Relaxed point defects in SmBi3O6 (Ia-3)

Each is one defect in a periodic cell, named by the atoms that it adds and removes. Nearby atoms may have rearranged, and its site needn't be the most stable one. Unless it was free, the lattice is the bulk crystal's, which may come from another functional.

One interstitial Bi atom (Bi25O48Sm8, charge +2, atomic moments summing to 0.8 μB), loosely relaxed in r2SCAN:
81
Lattice="0 0 -11.0564 0 11.0564 0 11.0564 0 0" pbc="T T T"
Bi 2.772 5.133 -11.037
Bi 5.493 2.762 -10.768
Bi 0.022 8.278 -10.675
O 7.193 4.09 -10.033
O 1.734 6.775 -9.885
O 9.315 9.679 -9.887
O 6.753 7.247 -9.761
O 4.326 9.247 -9.811
O 9.721 1.792 -9.74
O 4.281 4.586 -9.506
O 1.501 9.845 -9.498
O 6.924 1.021 -9.409
O 9.64 6.697 -9.372
Bi 1.449 1.468 -9.285
O 3.598 1.634 -9.345
O 1.539 3.679 -9.287
Sm 2.748 8.253 -8.364
Sm 8.196 2.797 -8.321
Bi 0.339 5.469 -8.26
Bi 5.901 5.638 -8.336
Sm 8.25 8.257 -8.3
Bi 5.17 10.987 -8.289
Bi 10.099 11.006 -8.176
Sm 3.369 3.31 -7.694
O 4.176 6.604 -7.354
O 9.689 4.287 -7.31
O 6.704 9.732 -7.268
O 1.691 1.694 -7.194
O 6.371 3.708 -7.005
O 1.123 7.277 -6.913
O 9.81 9.171 -6.842
O 3.782 9.667 -6.791
O 4.587 1.516 -6.682
O 7.172 6.962 -6.66
O 9.338 1.523 -6.58
O 1.627 4.47 -6.596
Bi 11.016 2.837 -5.835
Bi 5.536 8.319 -5.847
Bi 2.783 0.23 -5.531
Bi 8.314 5.303 -5.532
Bi 2.79 5.93 -5.491
Bi 8.198 10.75 -5.419
Bi 0.009 8.285 -5.261
Bi 5.595 2.72 -5.158
O 3.705 3.977 -4.738
O 9.307 6.942 -4.432
O 1.799 9.64 -4.26
O 7.329 1.285 -4.191
O 1.053 1.541 -4.188
O 9.855 3.95 -4.219
O 6.665 9.453 -4.184
O 4.535 7.128 -3.995
O 4.086 1.003 -3.856
O 6.988 4.503 -3.901
O 9.564 9.992 -3.878
O 1.364 6.621 -3.817
Sm 2.743 2.697 -2.875
Bi 0.362 0 -2.802
Sm 8.262 2.859 -2.801
Bi 10.718 5.571 -2.815
Sm 2.799 8.147 -2.778
Sm 8.308 8.339 -2.754
Bi 5.3 5.528 -2.717
Bi 5.831 11.045 -2.73
O 1.192 4.153 -1.971
O 9.879 1.463 -1.903
O 6.912 6.696 -1.818
O 4.24 9.674 -1.806
O 1.705 1.25 -1.357
O 4.258 3.599 -1.355
O 9.861 7.38 -1.36
O 6.795 1.814 -1.298
O 9.357 4.215 -1.214
O 1.451 9.179 -1.213
O 7.202 9.72 -1.194
O 3.858 6.71 -1.118
Bi 10.962 2.817 -0.612
Bi 5.549 8.234 -0.357
Bi 2.847 10.5 -0.189
Bi 8.253 0.375 -0.012
Bi 8.307 5.87 0

O in place of one Sm atom (Bi24O49Sm7, charge +1), loosely relaxed in r2SCAN:
80
Lattice="0 0 -11.0564 0 11.0564 0 11.0564 0 0" pbc="T T T"
Bi 8.301 0.247 -11.033
Bi 8.335 5.834 -11.032
Bi 5.557 2.86 -10.912
Bi 0.049 8.195 -10.717
O 4.233 1.297 -10.439
O 1.416 3.792 -10.045
O 9.43 9.611 -10.037
O 9.811 1.887 -9.881
O 4.445 4.748 -9.856
O 1.901 6.684 -9.836
O 6.724 7.284 -9.738
O 4.355 9.23 -9.727
O 7.437 4.379 -9.606
O 9.718 6.705 -9.436
O 7.024 1.102 -9.276
O 1.188 9.42 -9.091
O 1.443 3.665 -8.626
Bi 5.291 0.028 -8.39
Sm 8.343 8.278 -8.384
Sm 8.385 2.711 -8.283
Bi 5.971 5.463 -8.29
Sm 2.892 8.172 -8.325
Bi 10.903 10.907 -8.239
Bi 0.375 5.497 -7.968
O 6.818 9.786 -7.329
O 9.712 4.358 -7.23
O 3.98 6.376 -7.01
O 9.903 9.402 -6.985
O 6.777 3.74 -6.897
O 7.419 6.761 -6.901
O 1.334 0.476 -6.843
O 3.876 9.533 -6.68
O 4.731 1.258 -6.644
O 9.362 1.323 -6.638
O 1.435 7.417 -6.583
O 1.208 4.731 -5.995
Bi 5.595 8.25 -5.908
Bi 0.086 2.669 -5.827
Bi 8.331 5.126 -5.564
Bi 8.222 10.797 -5.591
Bi 2.929 0.09 -5.537
Bi 2.691 6.075 -5.364
Bi 5.481 2.751 -5.29
Bi 11.039 8.416 -5.18
O 7.084 1.399 -4.463
O 9.766 3.533 -4.363
O 3.535 4.489 -4.277
O 9.37 6.8 -4.314
O 4.068 7.372 -4.284
O 1.643 9.677 -4.286
O 6.632 9.144 -4.235
O 1.125 1.804 -4.113
O 9.558 9.97 -3.854
O 1.314 6.837 -3.791
O 6.827 4.333 -3.723
O 4.296 1.533 -3.545
Sm 8.238 2.747 -2.855
Bi 10.718 5.59 -2.853
Bi 0.287 0.037 -2.797
Bi 5.72 0.113 -2.753
Sm 2.669 2.866 -2.792
Bi 5.228 5.554 -2.793
Sm 8.232 8.291 -2.781
Sm 2.667 8.389 -2.62
O 9.691 1.223 -1.709
O 6.855 6.707 -1.737
O 3.974 10.098 -1.668
O 6.659 1.633 -1.455
O 1.458 4.598 -1.537
O 9.963 7.168 -1.547
O 4.324 3.923 -1.402
O 1.718 1.335 -1.295
O 1.083 9.436 -1.332
O 9.25 4.13 -1.249
O 3.635 6.803 -1.188
O 7.203 9.62 -1.089
Bi 10.883 2.733 -0.461
Bi 5.556 8.256 -0.272
Bi 2.82 5.234 -0.01
Bi 2.763 10.917 -0.041

O in place of one Sm atom (Bi24O49Sm7, charge +3), loosely relaxed in r2SCAN:
80
Lattice="0 0 -11.0564 0 11.0564 0 11.0564 0 0" pbc="T T T"
Bi 8.269 0.182 -10.98
Bi 8.346 5.74 -10.969
Bi 0.096 8.261 -10.862
Bi 5.368 2.823 -10.704
O 1.816 6.955 -10.134
O 1.122 4.219 -9.991
O 4.214 1.092 -9.942
O 9.791 1.72 -9.833
O 4.263 5.093 -9.846
O 9.229 9.686 -9.836
O 7.394 4.242 -9.735
O 6.701 7.148 -9.652
O 4.532 9.377 -9.659
O 6.995 0.875 -9.285
O 1.204 9.681 -9.328
O 9.66 6.476 -9.239
Bi 5.242 10.956 -8.432
Sm 8.268 2.671 -8.326
Bi 0.332 5.436 -8.328
Bi 5.762 5.603 -8.316
Sm 2.749 8.23 -8.348
Sm 8.304 8.216 -8.274
Bi 10.716 10.896 -8.294
O 6.607 9.625 -7.499
O 10.036 3.967 -7.401
O 4.151 6.723 -7.187
O 3.61 10.06 -7.231
O 1.184 7.397 -6.891
O 9.807 9.367 -6.941
O 1.015 0.851 -6.767
O 5.219 1.208 -6.826
O 6.958 3.748 -6.761
O 1.487 3.92 -6.665
O 9.352 1.365 -6.578
O 2.861 3.658 -6.582
O 7.04 6.956 -6.627
Bi 10.947 2.547 -5.887
Bi 5.526 8.33 -5.856
Bi 2.873 0.357 -5.703
Bi 8.35 5.183 -5.576
Bi 8.142 10.768 -5.469
Bi 2.949 5.759 -5.433
Bi 5.65 2.739 -5.315
Bi 0.165 8.397 -5.296
O 2.132 9.661 -4.624
O 9.674 3.576 -4.493
O 9.448 6.946 -4.365
O 7.14 1.416 -4.295
O 6.792 9.224 -4.3
O 0.949 1.853 -4.113
O 3.826 4.297 -4.068
O 4.484 7.002 -4.107
O 7.018 4.49 -3.967
O 1.304 6.92 -3.821
O 9.434 10.181 -3.833
O 4.218 1.299 -3.597
Bi 10.8 5.7 -2.916
Bi 0.235 0.125 -2.834
Sm 2.691 2.766 -2.795
Sm 8.264 2.812 -2.753
Sm 2.829 8.348 -2.816
Sm 8.292 8.297 -2.815
Bi 5.742 0.172 -2.659
Bi 5.244 5.478 -2.683
O 9.802 1.313 -1.856
O 6.835 6.839 -1.777
O 1.408 4.62 -1.687
O 10.05 7.191 -1.562
O 4.108 9.969 -1.646
O 6.437 1.921 -1.393
O 3.615 6.621 -1.401
O 1.684 1.215 -1.317
O 1.277 9.274 -1.326
O 9.305 4.075 -1.09
O 3.845 3.565 -0.986
O 7.205 9.506 -0.946
Bi 10.951 2.76 -0.32
Bi 5.613 8.17 -0.29
Bi 2.656 5.236 -0.097
Bi 2.738 10.753 -0.08

O in place of one Sm atom (Bi24O49Sm7, charge -1, atomic moments summing to 1.7 μB), loosely relaxed in r2SCAN:
80
Lattice="0 0 -11.0564 0 11.0564 0 11.0564 0 0" pbc="T T T"
Bi 8.314 0.327 -10.956
Bi 8.402 5.893 -10.998
Bi 5.41 2.909 -10.791
Bi 0.158 8.331 -10.841
O 4.234 1.201 -10.23
O 1.728 7.087 -9.975
O 9.845 1.716 -9.874
O 7.538 4.329 -9.869
O 4.398 5.133 -9.932
O 4.075 9.332 -9.798
O 6.694 7.251 -9.605
O 9.268 9.904 -9.615
O 1.226 9.964 -9.564
O 7.076 1.031 -9.317
O 9.745 6.577 -9.149
O 1.765 2.761 -9.026
Bi 5.332 0.001 -8.386
Sm 8.317 2.801 -8.363
Bi 5.732 5.726 -8.34
Sm 8.31 8.241 -8.264
Bi 10.726 10.995 -8.275
O 1.71 1.846 -8.169
Bi 0.376 5.497 -8.213
Sm 2.584 8.546 -8.175
O 4.298 7.102 -7.473
O 9.919 4.15 -7.433
O 6.774 9.685 -7.294
O 0.821 7.288 -7.078
O 9.646 9.469 -6.858
O 5.049 1.381 -6.772
O 6.97 3.692 -6.754
O 1.195 10.089 -6.774
O 9.306 1.339 -6.742
O 7.19 6.872 -6.741
O 3.882 9.694 -6.505
O 1.181 4.579 -6.166
Bi 10.982 2.759 -5.863
Bi 5.559 8.325 -5.865
Bi 2.765 0.239 -5.552
Bi 8.347 5.34 -5.606
Bi 8.142 10.883 -5.545
Bi 2.716 5.863 -5.394
Bi 0.051 8.673 -5.444
Bi 5.639 2.797 -5.331
O 9.756 3.619 -4.404
O 9.147 7.123 -4.446
O 7.135 1.544 -4.296
O 3.549 4.297 -4.244
O 1.009 1.595 -4.116
O 1.937 9.926 -4.125
O 7.034 4.679 -3.962
O 4.518 7.103 -4.024
O 6.608 9.546 -4.025
O 1.449 6.783 -3.876
O 9.555 10.184 -3.937
O 4.089 1.05 -3.746
Bi 10.747 5.662 -2.979
Sm 2.646 2.764 -2.822
Sm 8.217 2.965 -2.781
Sm 2.863 8.315 -2.799
Sm 8.273 8.366 -2.791
Bi 0.284 0.114 -2.723
Bi 5.766 0.107 -2.695
Bi 5.264 5.531 -2.749
O 1.13 4.314 -1.98
O 9.851 1.628 -1.82
O 6.82 6.806 -1.764
O 4.284 9.79 -1.689
O 10.106 7.295 -1.623
O 6.671 2.054 -1.318
O 9.338 4.37 -1.269
O 3.649 6.669 -1.338
O 1.407 9.136 -1.298
O 1.491 1.443 -1.217
O 4.006 3.608 -1.216
O 7.219 9.529 -0.839
Bi 10.981 2.861 -0.451
Bi 5.519 8.229 -0.259
Bi 2.684 5.312 -0.072
Bi 2.872 10.742 -0.046

O in place of one Sm atom (Bi24O49Sm7, charge -3), loosely relaxed in r2SCAN:
80
Lattice="0 0 -11.0564 0 11.0564 0 11.0564 0 0" pbc="T T T"
Bi 8.172 0.238 -10.99
Bi 2.654 5.138 -11.034
Bi 5.559 2.912 -10.824
Bi 0.1 8.268 -10.602
O 4.21 1.325 -10.097
O 9.559 1.602 -10.065
O 7.39 4.258 -9.992
O 1.719 6.87 -9.921
O 9.256 9.736 -9.854
O 4.504 4.728 -9.792
O 4.465 9.117 -9.838
O 10.401 4.12 -9.669
O 6.873 7.305 -9.7
O 6.987 1.362 -9.282
O 1.203 9.587 -9.241
O 10.053 7.074 -8.906
O 0.112 3.186 -8.757
Bi 5.384 0.142 -8.429
Sm 8.601 2.982 -8.419
Bi 5.94 5.577 -8.382
Sm 2.914 8.231 -8.36
Bi 10.799 0.019 -8.296
Sm 8.363 8.358 -8.231
Bi 0.347 5.603 -8.035
O 4.258 6.626 -7.4
O 9.566 4.826 -7.105
O 7.045 10.05 -7.111
O 9.223 1.294 -6.953
O 1.235 0.638 -6.857
O 4.681 1.383 -6.858
O 6.913 3.775 -6.881
O 9.948 9.548 -6.929
O 1.286 7.342 -6.837
O 3.68 9.658 -6.785
O 7.246 6.988 -6.665
O 1.256 4.569 -5.854
Bi 0.066 2.745 -5.815
Bi 5.642 8.34 -5.776
Bi 2.893 0.218 -5.624
Bi 8.387 10.85 -5.608
Bi 8.251 5.278 -5.497
Bi 2.803 5.996 -5.415
Bi 5.569 2.775 -5.35
Bi 0.098 8.394 -5.23
O 7.075 1.372 -4.583
O 9.517 6.935 -4.551
O 9.587 3.501 -4.436
O 7.028 9.071 -4.301
O 1.83 9.755 -4.239
O 1.104 1.888 -4.136
O 3.764 4.449 -4.118
O 4.478 7.465 -4.039
O 1.411 6.886 -3.817
O 4.34 1.41 -3.626
O 6.651 4.09 -3.618
O 9.908 9.682 -3.498
Bi 10.912 5.458 -3.008
Sm 8.212 2.639 -2.872
Bi 5.749 0.009 -2.817
Sm 2.725 2.792 -2.804
Sm 8.429 8.158 -2.761
Bi 5.183 5.418 -2.692
Bi 0.426 10.998 -2.725
Sm 2.812 8.329 -2.642
O 1.321 4.39 -1.775
O 9.696 1.153 -1.692
O 7.255 6.353 -1.578
O 10.198 6.92 -1.61
O 4.134 10.05 -1.622
O 6.583 1.524 -1.523
O 4.26 3.856 -1.363
O 9.309 4.005 -1.333
O 1.272 9.443 -1.273
O 1.949 1.324 -1.226
O 3.407 6.65 -1.213
O 7.166 9.345 -1.165
Bi 10.839 2.659 -0.377
Bi 5.646 8.071 -0.28
Bi 8.601 5.692 -0.065
Bi 2.88 10.853 0.001

O in place of one Sm atom (Bi24O49Sm7, charge -5), loosely relaxed in r2SCAN:
80
Lattice="0 0 -11.0564 0 11.0564 0 11.0564 0 0" pbc="T T T"
Bi 5.497 2.948 -10.935
Bi 11.004 3.126 -10.885
Bi 8.971 5.541 -10.786
Bi 0.158 8.282 -10.782
O 4.278 1.359 -10.297
O 9.238 9.714 -10.039
O 9.662 1.764 -9.893
O 4.47 4.842 -9.884
O 1.789 7.047 -9.898
O 4.228 9.302 -9.783
O 7.558 4.345 -9.726
O 6.627 7.288 -9.655
O 1.179 9.798 -9.526
O 6.967 1.163 -9.103
O 1.004 2.943 -8.791
O 9.849 6.799 -8.837
O 1.416 1.562 -8.462
Bi 5.239 0.154 -8.356
Bi 5.815 5.691 -8.388
Sm 8.265 8.336 -8.395
Bi 10.836 0.013 -8.327
Sm 8.317 2.785 -8.249
Sm 2.676 8.528 -8.201
Bi 0.376 5.523 -8.064
O 4.238 6.957 -7.54
O 6.717 9.783 -7.337
O 9.764 4.35 -7.231
O 1.05 7.331 -6.985
O 9.458 1.358 -6.758
O 7.232 6.928 -6.78
O 9.575 9.323 -6.838
O 1.12 10.229 -6.769
O 4.798 1.488 -6.721
O 6.885 3.715 -6.734
O 3.852 9.729 -6.495
Bi 0.009 2.771 -5.902
O 1.012 4.779 -5.859
Bi 5.597 8.317 -5.909
Bi 2.718 0.28 -5.605
Bi 8.342 5.293 -5.586
Bi 8.218 10.779 -5.624
Bi 2.719 5.972 -5.364
Bi 0.025 8.643 -5.428
Bi 5.55 2.825 -5.249
O 9.645 3.479 -4.51
O 9.384 7.063 -4.529
O 7.06 1.437 -4.397
O 3.56 4.308 -4.317
O 6.853 9.331 -4.321
O 2.043 9.941 -4.118
O 0.885 1.732 -4.042
O 4.504 7.207 -3.991
O 9.635 10.059 -4.05
O 4.089 1.245 -3.779
O 7.008 4.538 -3.811
O 1.5 6.86 -3.772
Bi 10.843 5.596 -3.019
Bi 5.733 0.115 -2.851
Sm 8.309 2.74 -2.851
Sm 2.594 2.846 -2.807
Sm 8.371 8.329 -2.834
Bi 0.31 0.107 -2.679
Bi 5.324 5.595 -2.738
Sm 2.857 8.383 -2.7
O 6.792 6.948 -1.964
O 1.339 4.575 -1.865
O 9.511 1.025 -1.776
O 10.184 7.187 -1.717
O 6.487 1.795 -1.607
O 4.182 9.986 -1.595
O 1.789 1.211 -1.413
O 9.333 4.113 -1.416
O 4.037 3.666 -1.27
O 1.346 9.242 -1.244
O 7.253 9.664 -1.194
O 3.751 6.801 -1.146
Bi 5.582 8.299 -0.294
Bi 8.244 0.316 -0.021
Bi 2.724 5.311 -0.018
Bi 2.846 10.873 -0.015

O in place of one Sm atom (Bi24O49Sm7, charge +4, atomic moments summing to 0.9 μB), loosely relaxed in r2SCAN:
80
Lattice="0 0 -11.0564 0 11.0564 0 11.0564 0 0" pbc="T T T"
Bi 8.256 0.203 -10.996
Bi 8.359 5.755 -11.031
Bi 0.091 8.266 -10.866
Bi 5.403 2.855 -10.719
O 1.799 6.908 -10.098
O 1.126 4.18 -9.98
O 4.172 1.145 -9.879
O 9.815 1.668 -9.85
O 7.391 4.177 -9.917
O 9.26 9.669 -9.879
O 4.242 5.008 -9.802
O 4.562 9.446 -9.689
O 6.713 7.158 -9.647
O 1.269 9.775 -9.415
O 6.974 0.953 -9.265
O 9.708 6.417 -9.122
Sm 8.308 2.719 -8.38
Sm 2.78 8.282 -8.397
Bi 10.721 10.914 -8.352
Bi 5.247 11.006 -8.414
Bi 0.4 5.44 -8.337
Bi 5.76 5.643 -8.308
Sm 8.338 8.21 -8.288
O 6.646 9.663 -7.503
O 10.18 3.873 -7.413
O 4.231 6.845 -7.274
O 3.672 10.02 -7.17
O 9.868 9.349 -6.967
O 1.308 7.51 -6.853
O 1.003 0.908 -6.805
O 5.123 1.208 -6.769
O 6.945 3.728 -6.837
O 9.306 1.336 -6.632
O 7.071 6.959 -6.628
O 1.68 3.726 -6.363
O 2.818 3.104 -6.191
Bi 10.879 2.476 -5.869
Bi 5.546 8.375 -5.919
Bi 2.841 0.346 -5.669
Bi 8.329 5.223 -5.572
Bi 8.146 10.752 -5.454
Bi 5.691 2.768 -5.352
Bi 2.893 5.971 -5.374
Bi 0.143 8.424 -5.316
O 1.923 9.691 -4.563
O 9.701 3.565 -4.498
O 7.161 1.419 -4.353
O 9.319 6.82 -4.287
O 6.773 9.257 -4.257
O 0.914 1.809 -4.122
O 3.701 4.377 -4.098
O 4.359 7.093 -4.139
O 7.001 4.492 -4.015
O 1.378 6.834 -3.91
O 9.483 10.134 -3.832
O 4.163 1.252 -3.637
Bi 10.78 5.651 -2.905
Bi 0.182 0.108 -2.79
Sm 2.677 2.759 -2.823
Sm 8.23 2.815 -2.766
Sm 8.263 8.267 -2.799
Sm 2.77 8.395 -2.77
Bi 5.726 0.142 -2.69
Bi 5.157 5.485 -2.72
O 9.708 1.28 -1.813
O 1.401 4.572 -1.656
O 6.867 6.742 -1.675
O 4.109 9.962 -1.681
O 10.108 7.229 -1.595
O 6.463 1.911 -1.411
O 3.599 6.642 -1.401
O 1.237 9.302 -1.314
O 1.65 1.335 -1.224
O 9.323 4.185 -1.247
O 3.981 3.701 -1.123
O 7.2 9.502 -0.984
Bi 10.965 2.775 -0.345
Bi 5.625 8.188 -0.279
Bi 2.669 5.224 -0.097
Bi 2.759 10.82 -0.052

O in place of one Sm atom (Bi24O49Sm7, charge +2, atomic moments summing to 0.9 μB), loosely relaxed in r2SCAN:
80
Lattice="0 0 -11.0564 0 11.0564 0 11.0564 0 0" pbc="T T T"
Bi 8.25 0.192 -10.952
Bi 8.337 5.756 -10.985
Bi 0.072 8.259 -10.865
Bi 5.343 2.814 -10.65
O 1.744 6.931 -10.103
O 1.032 4.211 -9.976
O 9.727 1.784 -9.857
O 4.187 1.105 -9.849
O 7.42 4.25 -9.797
O 4.214 5.126 -9.829
O 9.194 9.691 -9.816
O 6.722 7.135 -9.672
O 4.562 9.378 -9.667
O 1.202 9.723 -9.371
O 6.974 0.915 -9.256
O 9.736 6.542 -9.285
Sm 2.736 8.247 -8.381
Bi 5.255 10.963 -8.418
Sm 8.281 2.724 -8.297
Bi 0.296 5.467 -8.313
Bi 5.717 5.637 -8.284
Sm 8.309 8.211 -8.282
Bi 10.731 10.901 -8.231
O 6.615 9.612 -7.511
O 9.837 4.206 -7.398
O 4.194 6.863 -7.267
O 3.65 10.012 -7.208
O 3.582 3.861 -7.024
O 9.818 9.346 -6.956
O 2.253 3.873 -6.937
O 1.181 7.466 -6.896
O 6.879 3.766 -6.766
O 5.299 1.115 -6.749
O 7.023 6.962 -6.672
O 0.966 0.485 -6.591
O 9.369 1.439 -6.589
Bi 5.519 8.362 -5.899
Bi 11.002 2.596 -5.832
Bi 2.861 0.248 -5.663
Bi 8.315 5.126 -5.573
Bi 8.113 10.864 -5.486
Bi 2.928 5.817 -5.417
Bi 5.575 2.753 -5.312
Bi 0.167 8.457 -5.307
O 2.212 9.584 -4.574
O 9.587 3.6 -4.432
O 9.498 6.983 -4.422
O 7.109 1.436 -4.29
O 6.772 9.279 -4.312
O 3.612 4.244 -4.101
O 4.47 6.948 -4.114
O 0.848 1.762 -3.951
O 6.87 4.413 -3.965
O 1.377 6.854 -3.919
O 9.378 10.228 -3.854
O 4.206 1.315 -3.506
Bi 10.802 5.711 -2.957
Sm 8.261 8.3 -2.866
Bi 0.132 0.102 -2.777
Sm 2.866 8.304 -2.779
Sm 2.626 2.711 -2.728
Sm 8.222 2.82 -2.75
Bi 5.205 5.419 -2.687
Bi 5.752 0.17 -2.64
O 6.802 6.766 -1.862
O 9.703 1.29 -1.813
O 1.377 4.627 -1.668
O 4.161 9.92 -1.658
O 10.089 7.253 -1.642
O 3.606 6.599 -1.355
O 6.419 1.914 -1.321
O 1.603 1.168 -1.218
O 9.299 4.141 -1.159
O 1.409 9.175 -1.246
O 7.227 9.458 -0.976
O 3.794 3.523 -0.927
Bi 10.903 2.786 -0.329
Bi 5.617 8.167 -0.288
Bi 2.614 5.224 -0.073
Bi 2.73 10.708 -0.079

O in place of one Sm atom (Bi24O49Sm7, charge -2, atomic moments summing to 0.8 μB), relaxed in r2SCAN:
80
Lattice="0 0 -11.0564 0 11.0564 0 11.0564 0 0" pbc="T T T"
Bi 8.271 0.251 -10.951
Bi 8.282 5.718 -10.882
Bi 5.331 2.865 -10.82
Bi 0.128 8.308 -10.83
O 4.641 5.727 -10.242
O 1.728 7.123 -9.952
O 9.666 1.755 -9.824
O 7.397 4.304 -9.572
O 6.747 7.176 -9.584
O 4.102 9.427 -9.63
O 9.276 9.946 -9.638
O 6.9 0.975 -9.495
O 1.1 9.87 -9.49
O 2.219 2.363 -9.28
O 9.614 6.528 -9.312
O 2.078 1.362 -8.398
Bi 5.223 0.023 -8.292
Bi 5.72 5.693 -8.338
Sm 8.311 8.295 -8.335
Sm 8.069 2.584 -8.155
Bi 0.268 5.416 -8.25
Bi 10.807 11.006 -8.214
Sm 2.498 8.559 -8.135
O 6.57 9.61 -7.654
O 9.795 4.097 -7.414
O 4.272 7.163 -7.364
O 0.59 7.231 -7.125
O 9.588 9.474 -6.859
O 6.235 1.35 -6.791
O 7.152 6.865 -6.829
O 1.224 10.099 -6.738
O 6.961 3.94 -6.625
O 9.233 1.371 -6.534
O 3.967 9.854 -6.541
O 1.224 4.517 -6.384
Bi 10.965 2.745 -5.899
Bi 5.526 8.32 -5.915
Bi 8.381 5.38 -5.637
Bi 2.637 0.246 -5.535
Bi 2.649 5.826 -5.435
Bi 10.842 8.579 -5.359
Bi 8.002 10.942 -5.445
Bi 5.817 2.755 -5.231
O 9.108 7.35 -4.514
O 9.877 3.719 -4.399
O 3.428 4.227 -4.308
O 7.315 1.604 -4.152
O 4.447 7.105 -4.163
O 1.015 1.593 -4.085
O 1.955 9.961 -4.099
O 7.11 4.688 -3.944
O 1.351 6.751 -3.917
O 9.494 10.237 -3.923
O 6.532 9.64 -3.835
O 4.162 1.099 -3.697
Sm 2.82 8.292 -2.859
Sm 2.679 2.733 -2.755
Bi 5.194 5.54 -2.793
Bi 10.789 5.63 -2.837
Bi 0.256 0.116 -2.703
Sm 8.372 3.051 -2.711
Sm 8.136 8.414 -2.709
Bi 5.638 0.15 -2.432
O 1.229 4.402 -1.878
O 6.594 6.91 -1.837
O 9.921 1.614 -1.74
O 4.197 9.72 -1.696
O 10.043 7.31 -1.603
O 3.507 6.614 -1.497
O 6.748 2.768 -1.261
O 1.544 1.339 -1.223
O 3.996 3.771 -1.195
O 1.453 9.156 -1.241
O 9.533 4.3 -1.033
O 7.202 9.388 -0.657
O 4.609 1.002 -0.451
Bi 11.008 2.759 -0.244
Bi 5.444 8.063 -0.134
Bi 2.877 10.702 -0.093
Bi 2.737 5.327 -0.039

O in place of one Sm atom (Bi24O49Sm7, charge -4, atomic moments summing to 0.9 μB), relaxed in r2SCAN:
80
Lattice="0 0 -11.0564 0 11.0564 0 11.0564 0 0" pbc="T T T"
Bi 8.329 0.2 -11.018
Bi 5.295 2.92 -10.883
Bi 8.163 5.681 -10.922
Bi 0.022 8.357 -10.73
O 9.212 9.719 -9.863
O 9.628 1.576 -9.804
O 1.238 4.12 -9.83
O 1.761 7.058 -9.845
O 6.833 0.921 -9.69
O 4.237 5.057 -9.734
O 4.257 9.4 -9.694
O 7.315 4.22 -9.61
O 6.632 7.046 -9.593
O 9.553 6.545 -9.466
O 1.377 10.085 -9.478
Sm 8.261 8.241 -8.376
Bi 5.218 11.05 -8.333
Sm 8.087 2.498 -8.24
Bi 0.3 5.332 -8.245
Bi 5.729 5.613 -8.225
Sm 2.599 8.523 -8.141
Bi 10.869 11.048 -8.106
O 9.94 3.773 -7.653
O 6.605 9.629 -7.733
O 4.326 7.144 -7.349
O 1.112 1.52 -7.21
O 6.315 1.307 -6.872
O 9.657 9.137 -6.865
O 1.152 7.212 -6.802
O 9.315 1.186 -6.671
O 7.046 3.918 -6.714
O 7.188 6.909 -6.706
O 1.202 9.944 -6.697
O 3.992 9.88 -6.696
O 1.325 4.336 -6.447
Bi 10.962 2.734 -5.926
Bi 5.516 8.342 -5.904
Bi 2.587 0.287 -5.575
Bi 8.479 5.472 -5.538
Bi 2.749 5.638 -5.452
Bi 8.023 10.898 -5.49
Bi 0.09 8.507 -5.434
Bi 5.893 2.775 -5.33
O 7.464 1.687 -4.294
O 4.467 7.111 -4.192
O 9.092 7.102 -4.243
O 1.984 9.827 -4.192
O 1.148 1.471 -4.068
O 3.498 4.095 -4.143
O 7.067 4.671 -4.097
O 4.264 1.004 -3.853
O 9.98 4.308 -3.945
O 1.513 6.548 -3.908
O 6.516 9.666 -3.925
O 9.414 10.299 -3.905
Sm 2.851 8.24 -2.883
Bi 0.162 0.081 -2.75
Bi 5.223 5.521 -2.774
Sm 8.399 3.141 -2.725
Sm 8.167 8.445 -2.716
Sm 2.877 2.509 -2.608
Bi 10.917 5.658 -2.603
Bi 5.683 0.128 -2.51
O 9.877 1.61 -1.959
O 6.661 6.91 -1.876
O 1.241 4.121 -1.758
O 4.286 9.677 -1.774
O 6.671 3.264 -1.356
O 3.735 6.723 -1.397
O 9.887 7.761 -1.386
O 1.494 1.176 -1.186
O 1.526 9.118 -1.167
O 3.948 3.977 -1.139
O 4.341 1.334 -0.973
O 9.567 4.322 -0.982
O 7.05 9.512 -0.796
Bi 11.043 2.751 -0.257
Bi 5.436 8.18 -0.223
Bi 2.796 10.664 -0.139
Bi 2.641 5.369 -0.005
